Relaxed point defects in HgTeCu2I2 (P31)

Each is one defect in a periodic cell, named by the atoms that it adds and removes. Nearby atoms may have rearranged, and its site needn't be the most stable one. Unless it was free, the lattice is the bulk crystal's, which may come from another functional.

One interstitial H atom (Cu18HHg9I18Te9, charge +1), loosely relaxed in r2SCAN+rVV10:
55
Lattice="7.6075 0 -10.6317 -3.8038 6.5883 -10.6317 3.8038 6.5883 10.6317" pbc="T T T"
Hg 3.066 7.304 -17.609
Te 2.152 7.804 -15.105
Hg 3.177 5.63 -13.947
I 0.148 7.143 -11.627
I 3.783 9.5 -11.605
Te 3.665 4.578 -11.52
Cu 5.143 2.681 -10.764
Cu 1.335 9.292 -10.767
Cu 1.313 4.985 -10.7
Cu 5.107 11.565 -10.694
Hg 4.79 6.815 -10.526
Hg -2.809 6.816 -10.45
I 5.149 3.111 -8.126
I 1.345 9.713 -8.094
I 5.108 11.667 -8.06
I 1.293 5.059 -8.048
Te 5.625 7.415 -8
Te -2.028 7.439 -7.928
Hg 3.019 7.319 -7.294
Cu 2.689 3.025 -7.242
Cu 6.418 5.181 -7.156
Cu 6.48 9.646 -7.209
Cu -1.204 5.215 -7.111
H 0.718 7.315 -4.939
I 2.267 2.859 -4.598
I 6.054 9.465 -4.562
I -1.293 5.21 -4.475
I 6.328 5.18 -4.52
Te 2.478 7.745 -4.53
Te 9.727 7.799 -4.492
I -1.424 9.485 -4.505
I 2.45 11.847 -4.532
Cu 7.371 7.38 -3.673
Cu 3.598 0.81 -3.643
Cu -0.195 3.017 -3.604
Cu 7.482 3.009 -3.601
Cu -0.089 7.352 -3.61
Hg 3.32 5.368 -3.45
Cu 3.645 9.824 -3.546
I -0.023 2.901 -0.984
I 7.757 7.132 -1.019
I 0.204 7.15 -1.033
I 3.772 9.511 -0.968
Te 3.653 4.597 -0.874
Te -0.142 11.207 -0.872
Cu 1.296 4.953 -0.056
Cu 1.332 9.314 -0.116
Hg 4.822 6.817 0.097
I 1.348 9.731 2.531
I 1.308 5.056 2.576
Te 5.55 7.41 2.648
Cu 2.682 3.059 3.498
Cu 6.439 5.207 3.466
Hg 3.051 7.307 3.64
Hg 3.213 5.672 7.326

One interstitial H atom (Cu18HHg9I18Te9, charge -1), relaxed in r2SCAN+rVV10:
55
Lattice="7.6075 0 -10.6317 -3.8038 6.5883 -10.6317 3.8038 6.5883 10.6317" pbc="T T T"
Hg 3.209 7.511 -17.6
Te 2.131 7.781 -15.128
I 6.006 9.468 -14.937
Hg 3.301 5.608 -14.074
I 0.163 7.129 -11.725
Te 3.698 4.642 -11.57
I 3.836 9.537 -11.594
Cu 1.363 9.273 -10.902
Cu 5.092 2.674 -10.832
Cu 1.337 4.975 -10.757
Cu 5.179 11.621 -10.71
Hg 4.822 6.826 -10.465
Hg -2.735 6.843 -10.301
I 1.552 9.741 -8.323
I 5.089 3.119 -8.171
I 1.313 5.173 -8.118
I 5.292 11.749 -8.064
Te 5.587 7.473 -7.943
Te -1.859 7.713 -7.875
Cu 2.626 3.16 -7.202
Cu 6.337 5.191 -7.192
Cu -1.215 5.359 -7.206
Cu 6.597 9.668 -7.226
Hg 3.06 7.459 -7.021
I 2.294 2.927 -4.597
I 6.293 5.201 -4.55
I 6.193 9.457 -4.565
I 2.638 11.745 -4.574
I -1.282 5.226 -4.545
Te 2.135 7.837 -4.496
Cu -0.241 2.948 -3.755
Cu 3.55 0.81 -3.747
Cu 7.532 7.327 -3.733
Cu -0.217 7.405 -3.625
Cu 3.732 9.574 -3.626
Cu 7.343 3.015 -3.548
Hg 3.286 5.666 -3.435
I -0.089 2.829 -1.116
I 7.707 7.119 -1.056
Te 3.63 4.562 -0.988
I 0.179 7.187 -1.02
I 3.806 9.487 -0.995
Te -0.053 11.277 -0.857
Cu 1.233 4.889 -0.252
Cu 1.363 9.315 -0.06
Hg 4.65 6.71 0.259
I 1.091 5.106 2.325
I 1.447 9.749 2.545
Te 5.6 7.496 2.643
Cu 6.598 5.269 3.382
Cu 2.79 3.477 3.561
Hg 3.691 6.116 4.026
H 3.677 4.414 4.538
Te 2.177 7.75 5.809
Hg 3.112 5.881 7.452

One interstitial H atom (Cu18HHg9I18Te9, atomic moments summing to 0.8 μB), loosely relaxed in r2SCAN+rVV10:
55
Lattice="7.6075 0 -10.6317 -3.8038 6.5883 -10.6317 3.8038 6.5883 10.6317" pbc="T T T"
Hg 3.08 7.338 -17.556
Te 2.202 7.782 -15.031
Hg 3.32 5.587 -13.974
I 0.148 7.077 -11.606
Te 3.685 4.593 -11.488
I 3.817 9.462 -11.538
Cu 5.164 2.693 -10.767
Cu 1.271 4.841 -10.764
Cu 5.158 11.531 -10.684
Hg 4.995 6.702 -10.423
Hg -2.837 6.819 -10.425
Cu 1.533 8.925 -10.299
H 2.269 7.781 -9.368
I 5.173 3.118 -8.097
I 1.171 4.873 -8.124
I 5.133 11.676 -8.041
Te 5.512 7.439 -7.865
Te -2.021 7.462 -7.913
I 1.072 10.232 -7.933
Hg 2.696 7.474 -7.572
Cu 6.51 9.637 -7.185
Cu 2.74 3.081 -7.146
Cu -1.249 5.187 -7.136
Cu 6.386 5.223 -7.094
Te 2.281 7.683 -4.77
I 2.33 2.874 -4.556
I 6.187 9.495 -4.55
I -1.271 5.215 -4.506
I 6.381 5.181 -4.476
I -1.456 9.466 -4.457
I 2.566 11.801 -4.444
Cu -0.019 7.369 -3.765
Cu 3.662 9.513 -3.761
Cu 7.452 7.38 -3.665
Cu 3.632 0.818 -3.61
Cu -0.143 3.035 -3.63
Cu 7.492 3.014 -3.522
Hg 3.323 5.626 -3.381
I 0.27 7.094 -1.094
I 3.816 9.358 -1.108
I 0.007 2.909 -0.992
Te 3.796 4.436 -0.968
I 7.827 7.111 -1.005
Te -0.089 11.176 -0.872
Cu 1.393 9.258 -0.19
Cu 1.462 4.932 -0.131
Hg 4.854 6.644 0.141
I 1.208 5.155 2.508
I 1.329 9.689 2.482
Te 5.569 7.511 2.624
Cu 2.466 3.148 3.575
Cu 6.542 5.418 3.603
Hg 3.07 7.307 3.618
Te 2.207 7.763 6.147
Hg 3.318 5.617 7.294
